Relaxed structures from a DFT study of an O vacancy holding one H in amorphous InGaZnO4 of low density (4.75 g/cm³)

They can include metastable forms and reference structures, such as a clean host or a free molecule. Learned potentials proposed many of the starting structures, and made any amorphous part.

A periodic cell (Ga24HIn24O95Zn24, charge -1), relaxed in HSE06:
168
Lattice="13.7357 0 0 0 13.7357 0 0 0 13.7357" pbc="T T T"
Ga 3.105 6.022 0.002
Ga 9.718 1.856 0.103
O 13.061 3.21 0.149
O 4.646 4.944 0.087
O 9.204 9.593 0.129
O 7.901 1.243 0.223
Ga 9.33 5.03 0.19
Ga 13.111 11.673 0.163
O 6.622 7.432 0.263
O 9.112 12.444 0.273
Zn 2.769 9.41 0.447
Ga 6.269 5.663 0.51
O 10.201 3.509 0.823
Zn 5.191 8.447 0.803
O 6.417 11.906 0.771
O 1.011 11.636 0.946
O 11.954 12.893 0.876
Zn 8.322 8.07 0.974
In 4.242 1.921 1.116
O 1.832 5.344 1.113
In 1.298 3.207 1.169
O 1.066 8.994 1.28
O 9.165 6.381 1.415
O 4.022 13.549 1.413
O 0.61 0.964 1.532
In 8.342 10.966 1.509
Zn 2.036 13.273 1.482
Ga 12.011 3.76 1.615
In 0.073 6.203 1.7
O 11.742 5.59 1.815
O 4.235 9.645 1.856
O 9.873 1.021 1.961
Zn 7.88 0.89 2.2
Ga 10.731 13.194 2.257
O 2.821 2.719 2.443
O 6.38 5.424 2.355
O 7.776 9.257 2.5
Zn 5.503 12.377 2.531
O 0.024 4.101 2.621
O 8.135 2.756 2.825
Ga 10.289 6.074 2.836
In 0.909 10.513 2.795
O 5.333 2.681 2.902
O 9.769 11.746 2.878
O 11.623 2.774 3.127
Ga 6.744 3.814 3.152
O 6.657 13.718 3.245
O 0.082 7.388 3.314
Zn 0.09 0.205 3.371
Zn 3.726 4.011 3.369
O 12.682 10.245 3.415
O 1.51 12.598 3.397
Ga 9.833 2.745 3.482
Zn 12.249 8.425 3.703
Ga 4.096 9.697 3.674
O 11.938 13.186 3.678
O 10.49 7.601 3.799
O 9.696 4.706 3.962
In 5.91 6.622 4.008
Zn 8.695 8.676 4.049
O 4.684 11.434 3.993
Zn 5.531 1.096 4.261
O 4.157 5.496 4.314
O 2.331 10.081 4.257
In 11.137 11.207 4.367
In 13.134 3.425 4.562
O 4.707 8.203 4.559
O 7.801 7.014 4.663
O 6.808 4.535 4.912
In 2.985 12.309 4.87
O 3.798 0.503 4.998
O 13.576 1.283 4.978
O 9.901 1.63 4.961
Zn 11.63 0.701 5.134
Ga 0.35 6.929 5.07
Ga 8.548 5.377 5.275
H 0.764 5.452 5.279
O 9.823 9.69 5.345
Zn 3.487 6.836 5.518
O 12.615 7.87 5.683
O 1.825 7.773 5.812
O 5.692 1.94 6.075
In 10.651 7.863 6.148
Zn 1.885 9.704 6.338
O 11.282 11.828 6.278
Ga 3.821 1.469 6.54
Ga 6.593 3.463 6.461
O 9.567 6.187 6.6
O 8.443 3.738 6.697
O 2.5 11.496 6.706
Zn 0.342 0.902 6.822
In 9.734 2.113 6.929
O 11.424 0.804 7.144
Zn 13.096 3.992 7.132
Zn 10.091 10.602 7.203
O 2.366 0.576 7.43
O 3.484 6.229 7.397
O 3.428 2.91 7.556
O 11.155 3.579 7.678
O 13.597 12.932 7.721
Ga 11.775 12.819 7.784
In 1.621 7.007 7.875
O 6.072 4.256 8.003
O 13.688 5.661 8.008
O 10.221 8.858 7.978
O 1.261 9.043 8.045
O 0.016 2.348 8.213
In 9.708 4.97 8.242
In 1.758 12.456 8.419
In 4.055 4.658 8.555
O 10.367 11.889 8.682
O 9.525 1.663 8.967
In 2.029 2.151 9.006
In 11.756 2.003 9.088
O 10.953 6.155 9.444
O 2.276 4.192 9.608
Ga 12.807 6.072 9.563
Ga 6.74 3.874 9.713
In 10.912 8.254 9.738
O 8.459 4.509 9.816
O 12.932 7.928 9.889
O 11.8 13.722 9.9
O 1.906 7.136 9.976
O 1.638 11.14 10.012
O 1.57 0.297 10.052
In 0.988 9.078 10.075
O 6.797 2.063 10.278
Ga 10.29 12.635 10.323
Ga 8.576 1.526 10.505
O 5.18 4.503 10.453
Zn 13.52 0.023 10.73
O 11.58 3.258 10.669
Ga 1.626 5.507 10.723
O 3.535 1.947 10.823
O 13.556 5.234 11.043
O 8.815 13.5 11.093
Zn 5.29 1.159 11.223
Zn 9.934 4.127 11.153
O 10.745 8.406 11.744
O 10.698 11.469 11.72
Ga 2.188 1.193 11.926
O 0.335 1.695 11.893
Zn 13.031 3.496 11.868
O 8.951 2.584 12.013
In 1.758 11.573 12.027
O 5.769 13.196 11.965
In 4.052 3.711 12.055
O 0.841 9.593 12.111
O 2.597 5.176 12.187
O 13.581 12.687 12.413
O 10.276 5.497 12.459
Zn 11.573 6.81 12.618
O 2.674 13.348 12.71
Ga 10.586 9.917 12.755
O 3.445 10.723 12.933
O 11.101 1.039 12.951
O 5.352 2.272 13.038
Zn 7.186 2.815 12.979
Zn 10.666 12.914 13.02
In 7.543 13.14 12.952
O 2.645 2.434 13.396
In 4.52 12.36 13.418
O 7.578 4.602 13.538
Ga 13.71 8.865 13.546
In 13.062 0.968 13.636
O 13.117 7.156 13.622
O 3.593 7.719 13.693
O 12.242 10.066 13.7

A periodic cell (Ga24HIn24O95Zn24, charge +1), relaxed in r2SCAN:
168
Lattice="13.7357 0 0 0 13.7357 0 0 0 13.7357" pbc="T T T"
Ga 3.138 6.008 0.044
Ga 9.695 1.847 0.12
O 4.669 4.913 0.132
Ga 13.073 11.66 0.149
O 13.059 3.196 0.164
Ga 9.343 5.014 0.201
O 9.217 9.569 0.194
O 7.881 1.229 0.258
O 6.601 7.438 0.338
O 9.079 12.44 0.315
Zn 2.749 9.359 0.431
Ga 6.295 5.651 0.54
O 6.354 11.839 0.825
O 10.18 3.484 0.891
Zn 5.152 8.379 0.947
O 0.988 11.657 0.935
O 11.931 12.896 0.86
Zn 8.315 8.057 1.025
In 4.283 1.863 1.146
Zn 2.021 13.323 1.119
In 1.328 3.19 1.163
O 1.901 5.334 1.194
O 1.055 8.977 1.3
O 9.17 6.372 1.422
O 3.983 13.483 1.425
O 0.621 0.922 1.528
Ga 12.01 3.748 1.632
In 8.31 10.95 1.56
In 0.1 6.182 1.693
O 11.754 5.582 1.798
O 9.866 1.011 2.002
O 4.068 9.468 2.006
Zn 7.84 0.795 2.22
Ga 10.725 13.168 2.274
O 6.444 5.414 2.381
O 2.821 2.638 2.46
O 0.058 4.099 2.605
O 7.736 9.225 2.56
Zn 5.348 12.288 2.579
Ga 10.292 6.018 2.835
In 0.848 10.548 2.756
O 8.1 2.628 2.936
O 5.359 2.673 2.897
O 9.745 11.748 2.917
O 12.563 10.267 3.123
O 11.665 2.77 3.168
Ga 6.788 3.801 3.176
O 6.557 13.622 3.236
Zn 0.108 0.16 3.337
Zn 3.744 3.938 3.346
O 13.652 7.341 3.329
Zn 12.08 8.471 3.399
Ga 9.852 2.645 3.453
O 1.391 12.415 3.592
O 11.976 13.163 3.664
O 10.489 7.542 3.83
Ga 3.9 9.524 3.811
O 9.673 4.65 3.925
O 4.321 11.32 3.999
In 5.937 6.586 4.053
Zn 8.682 8.676 4.107
Zn 5.597 1.141 4.262
O 4.186 5.413 4.292
In 11.169 11.175 4.371
In 13.228 3.424 4.534
O 1.896 9.431 4.52
O 7.812 7.026 4.744
O 4.581 8.092 4.72
O 13.612 1.288 4.95
O 6.829 4.56 4.928
Ga 0.569 8.068 4.851
O 3.795 0.677 4.959
O 9.937 1.57 4.971
In 2.934 12.564 4.952
Zn 11.655 0.63 5.152
Ga 8.626 5.383 5.288
H 1.096 5.809 5.332
O 9.837 9.7 5.335
O 1.497 6.638 5.646
Zn 3.57 6.613 5.62
O 12.71 8.579 5.556
O 5.738 1.972 6.084
In 10.823 7.921 6.101
O 11.278 11.895 6.26
Ga 6.638 3.505 6.479
O 9.792 6.181 6.525
Ga 3.873 1.58 6.552
Zn 1.94 9.936 6.577
O 8.498 3.796 6.697
Zn 0.336 0.911 6.804
O 2.626 11.623 6.763
In 9.753 2.104 6.924
Zn 13.09 3.958 7.103
O 11.489 0.816 7.16
Zn 10.133 10.61 7.183
O 2.417 0.64 7.423
O 3.55 6.26 7.476
O 3.439 3.01 7.56
O 11.194 3.571 7.651
O 13.646 12.917 7.682
O 1.333 8.754 7.814
Ga 11.81 12.818 7.808
In 1.591 6.696 7.948
O 10.322 8.861 7.942
O 6.122 4.268 8.041
O 13.569 5.589 8.039
O 0.047 2.348 8.194
In 9.751 4.993 8.223
In 1.794 12.57 8.483
In 4.131 4.676 8.652
O 10.414 11.848 8.693
O 9.546 1.666 8.974
In 2.042 2.211 9.008
In 11.774 1.998 9.091
O 10.91 6.155 9.532
O 2.236 4.295 9.57
Ga 12.746 6.021 9.625
Ga 6.792 3.857 9.749
In 10.925 8.282 9.749
O 8.503 4.496 9.813
O 12.964 7.906 9.789
O 1.66 11.049 9.919
O 11.814 13.697 9.887
O 1.932 7.116 9.997
In 1.009 9.018 9.978
O 1.569 0.294 10.082
O 6.814 2.043 10.299
Ga 10.301 12.596 10.334
Ga 8.603 1.51 10.52
O 5.225 4.483 10.512
O 11.611 3.291 10.652
Zn 13.496 0.041 10.763
O 3.523 1.961 10.812
Ga 1.609 5.519 10.816
Zn 9.944 4.126 11.144
O 13.536 5.263 11.125
O 8.837 13.485 11.116
Zn 5.297 1.156 11.222
O 10.683 11.439 11.749
O 10.805 8.376 11.769
Ga 2.181 1.187 11.925
O 0.322 1.687 11.907
Zn 13.009 3.497 11.907
O 8.959 2.583 12.033
In 1.725 11.511 11.98
O 5.747 13.18 11.962
In 4.081 3.689 12.112
O 0.847 9.536 12.059
O 2.583 5.125 12.254
O 13.578 12.636 12.38
O 10.329 5.442 12.486
Zn 11.613 6.761 12.633
Ga 10.579 9.88 12.786
O 2.614 13.323 12.752
O 11.067 1.034 12.936
O 3.404 10.691 12.949
O 5.367 2.222 13.045
Zn 7.189 2.804 12.983
Zn 10.612 12.905 13.02
In 7.526 13.125 12.958
O 2.663 2.385 13.408
In 4.532 12.303 13.417
O 7.589 4.591 13.537
Ga 13.719 8.847 13.521
O 13.167 7.125 13.613
In 13.014 0.968 13.655
O 3.615 7.707 13.667
O 12.252 10.033 13.701

A periodic cell (Ga24HIn24O95Zn24, charge +1), relaxed in HSE06:
168
Lattice="13.7357 0 0 0 13.7357 0 0 0 13.7357" pbc="T T T"
Ga 3.125 6.009 0.014
Ga 9.695 1.846 0.132
O 4.66 4.93 0.121
Ga 13.09 11.67 0.144
O 13.057 3.199 0.171
Ga 9.335 5.012 0.207
O 9.22 9.576 0.167
O 7.888 1.217 0.254
O 6.6 7.424 0.332
O 9.071 12.43 0.287
Zn 2.737 9.371 0.446
Ga 6.288 5.645 0.548
O 6.357 11.837 0.814
O 11.937 12.902 0.845
O 10.184 3.488 0.882
Zn 5.13 8.371 0.882
Zn 8.311 8.064 1.006
O 0.966 11.693 0.993
In 4.275 1.868 1.136
O 1.856 5.345 1.134
Zn 2.022 13.344 1.056
In 1.329 3.203 1.157
O 1.033 9.033 1.297
O 9.174 6.376 1.418
O 3.991 13.497 1.397
O 0.62 0.924 1.529
In 8.329 10.948 1.538
Ga 12.006 3.75 1.636
In 0.076 6.178 1.679
O 11.748 5.577 1.819
O 9.875 1.01 1.997
O 4.07 9.432 2.005
Zn 7.853 0.798 2.229
Ga 10.742 13.176 2.265
O 2.831 2.663 2.433
O 6.415 5.403 2.392
O 7.766 9.243 2.544
O 0.06 4.098 2.598
Zn 5.365 12.289 2.572
Ga 10.28 6.022 2.839
In 0.815 10.563 2.783
O 8.112 2.643 2.916
O 5.367 2.653 2.903
O 9.752 11.759 2.893
O 11.655 2.796 3.179
Ga 6.786 3.792 3.179
O 12.552 10.255 3.184
O 6.574 13.612 3.246
O 13.672 7.357 3.295
Zn 0.13 0.143 3.354
Zn 3.771 3.918 3.367
Zn 12.08 8.449 3.434
Ga 9.847 2.674 3.474
O 1.369 12.38 3.682
O 11.973 13.169 3.662
O 10.472 7.538 3.839
Ga 3.908 9.505 3.8
O 9.661 4.663 3.935
O 4.32 11.3 3.991
In 5.931 6.561 4.072
Zn 8.662 8.671 4.112
Zn 5.608 1.118 4.282
O 4.206 5.382 4.335
In 11.139 11.19 4.367
In 13.241 3.435 4.526
O 1.889 9.407 4.536
O 4.582 8.073 4.71
O 7.789 7.018 4.758
Ga 0.574 8.036 4.84
O 13.609 1.304 4.949
O 6.842 4.537 4.932
O 3.814 0.638 4.991
O 9.929 1.595 4.982
In 2.955 12.532 4.971
Zn 11.654 0.662 5.13
Ga 8.619 5.386 5.303
O 9.829 9.699 5.335
H 1.089 5.786 5.378
O 1.502 6.62 5.648
Zn 3.571 6.601 5.633
O 12.71 8.484 5.568
O 5.751 1.954 6.104
In 10.802 7.928 6.108
O 11.273 11.878 6.255
Ga 6.647 3.491 6.486
O 9.774 6.191 6.541
Ga 3.89 1.553 6.574
Zn 1.946 9.931 6.569
O 8.501 3.793 6.707
Zn 0.322 0.914 6.809
O 2.636 11.62 6.785
In 9.763 2.114 6.931
Zn 13.103 3.969 7.119
O 11.491 0.82 7.151
Zn 10.105 10.618 7.187
O 2.425 0.632 7.44
O 3.548 6.25 7.493
O 3.455 2.987 7.569
O 11.194 3.575 7.658
O 13.642 12.913 7.683
O 1.351 8.765 7.836
Ga 11.807 12.82 7.782
O 10.32 8.868 7.944
O 6.12 4.263 8.036
In 1.605 6.722 7.953
O 13.602 5.601 8.051
O 0.046 2.347 8.202
In 9.762 4.998 8.227
In 1.786 12.571 8.484
In 4.133 4.659 8.646
O 10.41 11.874 8.679
O 9.546 1.665 8.965
In 2.044 2.2 9.001
In 11.771 1.999 9.09
O 10.933 6.165 9.511
O 2.252 4.27 9.564
Ga 12.769 6.041 9.625
Ga 6.798 3.866 9.74
In 10.931 8.277 9.733
O 8.509 4.502 9.802
O 12.965 7.924 9.797
O 1.672 11.048 9.915
O 11.814 13.716 9.892
O 1.918 7.111 9.999
In 1.017 9.017 9.987
O 1.562 0.305 10.075
O 6.817 2.05 10.284
Ga 10.302 12.617 10.319
Ga 8.6 1.515 10.51
O 5.228 4.475 10.502
O 11.603 3.275 10.653
Zn 13.495 0.032 10.779
O 3.522 1.957 10.821
Ga 1.621 5.499 10.793
O 13.554 5.246 11.103
O 8.833 13.492 11.1
Zn 5.301 1.159 11.209
Zn 9.942 4.123 11.154
O 10.782 8.405 11.739
O 10.683 11.463 11.732
Ga 2.178 1.188 11.924
O 0.318 1.67 11.931
Zn 13.007 3.492 11.899
O 8.952 2.576 12.027
In 1.745 11.502 11.96
O 5.757 13.184 11.964
In 4.09 3.687 12.104
O 0.858 9.534 12.062
O 2.607 5.119 12.222
O 13.614 12.602 12.368
O 10.31 5.453 12.492
Zn 11.558 6.808 12.646
O 2.62 13.32 12.734
Ga 10.576 9.906 12.761
In 7.531 13.128 12.944
O 11.072 1.043 12.955
O 5.362 2.234 13.05
Zn 7.193 2.796 12.994
O 3.403 10.713 12.966
Zn 10.614 12.915 13.018
O 2.656 2.384 13.409
In 4.546 12.309 13.409
Ga 13.709 8.862 13.521
O 7.583 4.58 13.564
O 13.122 7.154 13.63
O 3.578 7.713 13.642
In 13.009 0.989 13.674
O 12.249 10.056 13.678

A periodic cell (Ga24HIn24O95Zn24, charge +1), relaxed in r2SCAN:
168
Lattice="13.7357 0 0 0 13.7357 0 0 0 13.7357" pbc="T T T"
Ga 3.15 6.013 0.027
Ga 9.717 1.856 0.129
O 4.681 4.915 0.12
O 13.063 3.189 0.15
Ga 9.37 5.022 0.186
O 9.216 9.589 0.179
Ga 13.068 11.653 0.163
O 7.9 1.249 0.259
O 6.61 7.452 0.339
O 9.101 12.468 0.327
Zn 2.764 9.364 0.417
Ga 6.3 5.665 0.535
O 6.375 11.856 0.824
O 10.193 3.493 0.906
O 0.997 11.629 0.911
O 11.936 12.899 0.875
Zn 8.325 8.07 1.016
Zn 5.171 8.409 0.955
In 4.289 1.863 1.133
In 1.336 3.186 1.144
O 1.91 5.323 1.169
O 1.074 8.965 1.273
Zn 2.028 13.274 1.269
O 9.213 6.395 1.392
O 3.999 13.485 1.44
O 0.626 0.927 1.528
Ga 12.032 3.743 1.637
In 8.325 10.966 1.559
In 0.122 6.19 1.674
O 11.784 5.576 1.79
O 9.883 1.039 2.015
O 4.088 9.534 1.978
Zn 7.849 0.82 2.225
Ga 10.728 13.186 2.279
O 2.824 2.631 2.448
O 6.463 5.436 2.378
O 0.08 4.09 2.6
O 7.753 9.242 2.55
Zn 5.372 12.284 2.584
In 0.857 10.516 2.748
Ga 10.328 6.045 2.812
O 8.107 2.649 2.949
O 5.37 2.674 2.878
O 9.74 11.777 2.93
O 12.556 10.323 3.097
O 11.685 2.797 3.204
Ga 6.781 3.817 3.166
O 6.579 13.629 3.239
Zn 0.096 0.167 3.327
Zn 3.731 3.935 3.341
O 13.649 7.397 3.258
Ga 9.862 2.675 3.449
Zn 12.096 8.52 3.413
O 1.454 12.464 3.469
O 11.97 13.202 3.682
O 10.497 7.563 3.82
Ga 3.879 9.537 3.787
O 9.704 4.679 3.916
O 4.348 11.328 4.002
In 5.916 6.608 4.05
Zn 8.692 8.698 4.099
Zn 5.594 1.149 4.242
O 4.243 5.352 4.325
O 1.888 9.466 4.445
In 11.172 11.201 4.372
In 13.308 3.438 4.526
O 7.802 7.057 4.729
O 4.55 8.082 4.655
Ga 0.593 7.922 4.848
O 3.793 0.689 4.944
O 6.867 4.571 4.924
In 2.943 12.566 4.918
O 13.637 1.289 4.955
O 9.943 1.609 4.987
Zn 11.675 0.697 5.157
Ga 8.616 5.426 5.231
O 9.848 9.715 5.335
O 12.723 8.563 5.505
Zn 3.463 6.576 5.554
O 1.556 6.722 5.728
O 5.747 1.979 6.072
In 10.842 7.93 6.084
O 11.28 11.913 6.265
Ga 3.885 1.588 6.537
Ga 6.616 3.53 6.473
O 9.795 6.167 6.495
Zn 1.834 9.924 6.456
O 8.475 3.769 6.74
H 11.385 4.012 6.687
O 2.538 11.624 6.701
Zn 0.445 0.886 6.772
In 9.616 2.01 6.946
Zn 13.648 3.986 7.074
O 11.447 0.852 7.18
Zn 10.142 10.61 7.184
O 2.447 0.619 7.426
O 3.434 3.009 7.548
O 11.098 3.65 7.542
O 3.609 6.296 7.475
O 13.643 12.957 7.685
In 1.626 6.841 7.846
Ga 11.812 12.834 7.803
O 1.296 8.899 7.871
O 10.325 8.853 7.931
O 6.112 4.271 8.046
O 13.653 5.593 8.057
O 0.11 2.347 8.164
In 9.591 5.068 8.232
In 1.793 12.527 8.471
In 4.108 4.711 8.635
O 10.403 11.87 8.683
O 9.587 1.763 9.004
In 11.845 1.979 9.035
In 2.116 2.161 9.044
O 10.909 6.133 9.472
O 2.259 4.226 9.612
Ga 12.757 5.999 9.601
In 10.931 8.263 9.738
Ga 6.763 3.847 9.754
O 12.958 7.881 9.807
O 8.466 4.524 9.856
O 1.927 7.116 9.943
O 11.828 13.699 9.875
In 1.005 9.027 9.992
O 1.639 11.078 9.954
O 1.58 0.277 10.073
O 6.835 2.034 10.292
Ga 10.313 12.595 10.336
Ga 8.623 1.522 10.541
O 11.656 3.32 10.54
O 5.207 4.477 10.505
Zn 13.515 0.021 10.757
O 3.548 1.924 10.82
Ga 1.618 5.524 10.769
Zn 9.98 4.112 11.116
O 13.544 5.258 11.114
O 8.855 13.497 11.109
Zn 5.322 1.15 11.236
O 10.692 11.442 11.747
O 10.786 8.363 11.758
Ga 2.195 1.172 11.939
O 0.335 1.688 11.887
Zn 13.028 3.489 11.873
O 8.987 2.602 12.037
In 1.728 11.522 12.009
O 5.764 13.177 11.975
In 4.069 3.693 12.099
O 0.847 9.546 12.058
O 2.596 5.16 12.223
O 13.56 12.66 12.4
O 10.377 5.409 12.469
Zn 11.64 6.754 12.6
Ga 10.583 9.873 12.774
O 2.623 13.321 12.769
O 11.083 1.042 12.937
O 3.426 10.688 12.931
O 5.381 2.233 13.038
Zn 7.202 2.825 12.997
Zn 10.632 12.909 13.02
In 7.533 13.132 12.978
O 2.675 2.399 13.391
In 4.53 12.307 13.425
O 7.609 4.611 13.537
Ga 13.726 8.843 13.513
In 13.041 0.952 13.64
O 13.182 7.12 13.589
O 3.639 7.708 13.688
O 12.252 10.026 13.691

A periodic cell (Ga24HIn24O95Zn24, charge +1), relaxed in HSE06:
168
Lattice="13.7357 0 0 0 13.7357 0 0 0 13.7357" pbc="T T T"
Ga 9.715 1.856 0.139
O 4.668 4.936 0.111
O 9.217 9.598 0.146
O 13.061 3.192 0.159
Ga 9.36 5.02 0.186
Ga 13.089 11.665 0.175
O 7.905 1.237 0.254
O 6.605 7.438 0.332
O 9.091 12.46 0.298
Zn 2.746 9.38 0.443
Ga 6.293 5.658 0.542
O 6.378 11.855 0.812
O 10.196 3.498 0.892
Zn 5.142 8.397 0.888
O 11.938 12.908 0.86
Zn 8.32 8.08 0.991
O 0.976 11.677 0.997
In 4.286 1.873 1.129
In 1.336 3.204 1.139
O 1.862 5.337 1.109
Zn 2.031 13.325 1.105
O 1.042 9.028 1.279
O 9.216 6.401 1.382
O 4.005 13.504 1.401
O 0.628 0.928 1.523
In 8.346 10.967 1.534
Ga 12.027 3.747 1.638
In 0.097 6.192 1.665
O 11.777 5.575 1.808
O 9.887 1.04 2.01
O 4.086 9.491 1.98
Zn 7.858 0.823 2.232
Ga 10.743 13.198 2.273
O 2.837 2.666 2.421
O 6.433 5.424 2.389
O 7.783 9.261 2.527
O 0.079 4.09 2.596
Zn 5.382 12.284 2.579
Ga 10.314 6.051 2.81
In 0.829 10.536 2.799
O 5.376 2.66 2.89
O 8.115 2.662 2.933
O 9.746 11.79 2.906
O 11.671 2.823 3.21
Ga 6.78 3.811 3.176
O 13.679 7.398 3.246
O 12.541 10.302 3.151
O 6.588 13.622 3.243
Zn 0.132 0.14 3.344
Zn 3.756 3.926 3.363
Ga 9.855 2.697 3.468
Zn 12.107 8.489 3.452
O 1.392 12.404 3.641
O 11.97 13.206 3.676
O 10.483 7.557 3.828
Ga 3.876 9.518 3.781
O 9.688 4.694 3.919
O 4.341 11.31 3.99
In 5.907 6.595 4.059
Zn 8.677 8.701 4.096
Zn 5.603 1.128 4.262
O 4.263 5.335 4.365
In 11.148 11.214 4.364
In 13.309 3.446 4.518
O 1.889 9.441 4.466
O 7.778 7.058 4.724
O 4.559 8.072 4.652
O 6.885 4.552 4.934
Ga 0.604 7.89 4.852
O 3.814 0.649 4.979
O 13.635 1.307 4.95
O 9.94 1.625 4.996
In 2.966 12.531 4.954
Zn 11.679 0.72 5.134
Ga 8.606 5.443 5.231
O 9.842 9.715 5.332
O 12.72 8.473 5.523
Zn 3.48 6.572 5.582
O 1.574 6.713 5.744
O 5.76 1.965 6.092
In 10.82 7.935 6.088
O 11.277 11.895 6.256
Ga 6.63 3.515 6.484
O 9.76 6.182 6.507
Zn 1.866 9.921 6.472
Ga 3.902 1.562 6.558
H 11.397 3.986 6.689
O 2.589 11.611 6.749
Zn 0.436 0.889 6.774
O 8.479 3.747 6.761
In 9.625 2.006 6.952
Zn 13.668 3.998 7.081
O 11.454 0.852 7.174
Zn 10.116 10.617 7.184
O 2.45 0.614 7.438
O 11.096 3.646 7.543
O 3.617 6.29 7.505
O 3.455 2.985 7.562
O 13.646 12.947 7.679
Ga 11.815 12.83 7.775
In 1.645 6.851 7.854
O 1.31 8.896 7.886
O 10.322 8.858 7.931
O 6.112 4.266 8.044
O 13.684 5.602 8.068
O 0.11 2.348 8.168
In 9.601 5.066 8.226
In 1.79 12.53 8.475
In 4.115 4.694 8.633
O 10.403 11.894 8.667
O 9.589 1.739 8.995
In 11.844 1.971 9.033
In 2.118 2.153 9.037
O 10.928 6.139 9.442
O 2.271 4.211 9.595
Ga 12.775 6.017 9.597
Ga 6.771 3.853 9.746
In 10.934 8.255 9.72
O 8.475 4.524 9.839
O 12.954 7.895 9.814
O 1.915 7.113 9.948
O 1.651 11.073 9.946
O 11.835 13.71 9.88
In 1.009 9.021 9.996
O 1.575 0.285 10.07
O 6.838 2.039 10.281
Ga 10.315 12.614 10.317
Ga 8.621 1.523 10.53
O 11.647 3.297 10.541
O 5.212 4.465 10.501
Ga 1.627 5.506 10.746
Zn 13.515 0.009 10.779
O 3.543 1.924 10.828
Zn 9.98 4.109 11.124
O 13.559 5.24 11.088
O 8.852 13.5 11.094
Zn 5.323 1.155 11.223
O 10.767 8.393 11.728
O 10.694 11.466 11.727
Ga 2.188 1.18 11.935
O 0.329 1.674 11.91
Zn 13.025 3.484 11.863
O 8.979 2.595 12.029
In 1.742 11.51 11.982
O 5.771 13.182 11.974
In 4.078 3.692 12.097
O 0.852 9.545 12.058
O 2.615 5.15 12.192
O 13.601 12.631 12.404
O 10.356 5.423 12.47
Zn 11.586 6.801 12.617
Ga 10.583 9.9 12.747
O 2.618 13.321 12.756
O 11.085 1.05 12.952
O 5.375 2.245 13.045
Zn 7.206 2.817 13.003
O 3.415 10.715 12.954
Zn 10.634 12.916 13.017
In 7.537 13.135 12.963
O 2.667 2.397 13.393
In 4.551 12.307 13.418
Ga 13.713 8.863 13.516
O 7.6 4.601 13.56
O 13.137 7.152 13.609
In 13.03 0.974 13.659
Ga 3.132 6.018 13.73
O 3.592 7.718 13.657
O 12.249 10.055 13.669
